Relaxed structures: Pca21 HfO2(100) on P43212 ZnP2(001)

1 cell of HfO2(100) on 1 of ZnP2(001), with [010] along [100]; the film is strained by +0.4% and +0.0% in the plane and +0.0% along its normal. The learned potential PET-MAD placed the film on the substrate, for up to three pairs of terminations. DFT then relaxed up to 6 Å on each side of the interface, with the rest of the substrate held and the rest of the film rigid, and the same atoms of each slab alone.

The interface (14 Hf, 28 O, 16 P and 8 Zn atoms), relaxed in r2SCAN+rVV10:
66
Lattice="5.0366 0 0 0 5.0366 0 0 0 50.4" pbc="T T F"
P 3.63 1.012 7.11
Zn 2.032 4.403 7.518
P 0.034 0.035 8.505
P 2.632 2.392 8.46
P 0.971 1.59 9.703
Zn 4.339 3.268 9.85
Zn 1.743 0.681 11.703
P 3.431 4.037 11.856
P 2.56 2.422 13.085
P 4.995 4.94 13.051
P 4.124 1.519 14.279
Zn 0.775 3.2 14.433
Zn 3.2 0.775 16.294
P 1.519 4.124 16.448
P 2.422 2.56 17.642
P 4.94 4.995 17.677
P 4.044 3.434 18.878
Zn 0.675 1.736 19.023
Zn 3.305 4.366 20.895
P 1.545 0.947 21.04
P 2.449 2.595 22.167
P 0.036 0.07 22.354
Zn 4.229 1.978 23.526
P 1.043 3.496 23.508
O 3.417 2.371 25.344
O 0.946 0.365 25.697
Hf 2.034 3.762 26.095
Hf 4.564 1.322 26.651
O 0.61 2.985 27.213
O 3.279 4.858 27.274
O 3.231 2.408 28.025
O 0.474 0.518 28.422
Hf 4.411 3.846 28.903
Hf 2.009 1.426 29.317
O 1.028 3.147 29.86
O 3.388 0.099 30.224
O 3.406 2.645 30.597
O 1.056 0.668 31.064
Hf 2.045 3.901 31.59
Hf 4.389 1.379 31.929
O 0.352 3.192 32.459
O 3.027 0.12 32.982
O 3.025 2.639 33.152
O 0.351 0.673 33.673
Hf 4.39 3.896 34.202
Hf 2.045 1.381 34.544
O 1.054 3.183 35.071
O 3.42 0.122 35.594
O 3.42 2.641 35.763
O 1.056 0.668 36.288
Hf 2.045 3.901 36.815
Hf 4.389 1.379 37.154
O 0.352 3.192 37.684
O 3.032 0.128 38.155
O 3.042 2.639 38.469
O 0.378 0.622 38.88
Hf 4.408 3.926 39.46
Hf 2.017 1.381 39.776
O 0.937 3.051 40.38
O 3.33 0.115 40.71
O 3.308 2.623 41.252
O 0.915 0.461 41.498
Hf 1.994 3.949 42.187
Hf 4.433 1.369 42.361
O 0.659 2.775 43.114
O 3.236 0.091 43.294

The strained slab of Pca21 HfO2(100) alone (14 Hf and 28 O atoms), relaxed in r2SCAN+rVV10:
42
Lattice="5.0366 0 0 0 5.0366 0 0 0 32" pbc="T T F"
O 3.198 2.61 7.084
O 0.74 0.269 7.283
Hf 2.006 3.886 8.017
Hf 4.441 1.44 8.194
O 0.483 2.993 8.883
O 3.125 0.11 9.124
O 3.099 2.644 9.666
O 0.447 0.561 10.009
Hf 4.415 3.911 10.597
Hf 2.021 1.421 10.916
O 1.025 3.162 11.491
O 3.39 0.14 11.905
O 3.406 2.668 12.219
O 1.048 0.685 12.692
Hf 2.037 3.918 13.219
Hf 4.381 1.396 13.558
O 0.343 3.209 14.088
O 3.018 0.137 14.611
O 3.016 2.656 14.78
O 0.343 0.691 15.302
Hf 4.381 3.913 15.83
Hf 2.036 1.398 16.172
O 1.046 3.2 16.7
O 3.412 0.139 17.223
O 3.411 2.658 17.392
O 1.048 0.685 17.917
Hf 2.037 3.918 18.443
Hf 4.381 1.396 18.783
O 0.343 3.209 19.312
O 3.023 0.145 19.784
O 3.034 2.656 20.098
O 0.369 0.639 20.508
Hf 4.399 3.943 21.089
Hf 2.008 1.398 21.405
O 0.928 3.068 22.009
O 3.321 0.132 22.339
O 3.299 2.641 22.88
O 0.907 0.478 23.127
Hf 1.985 3.966 23.816
Hf 4.424 1.386 23.99
O 0.65 2.792 24.743
O 3.228 0.108 24.923
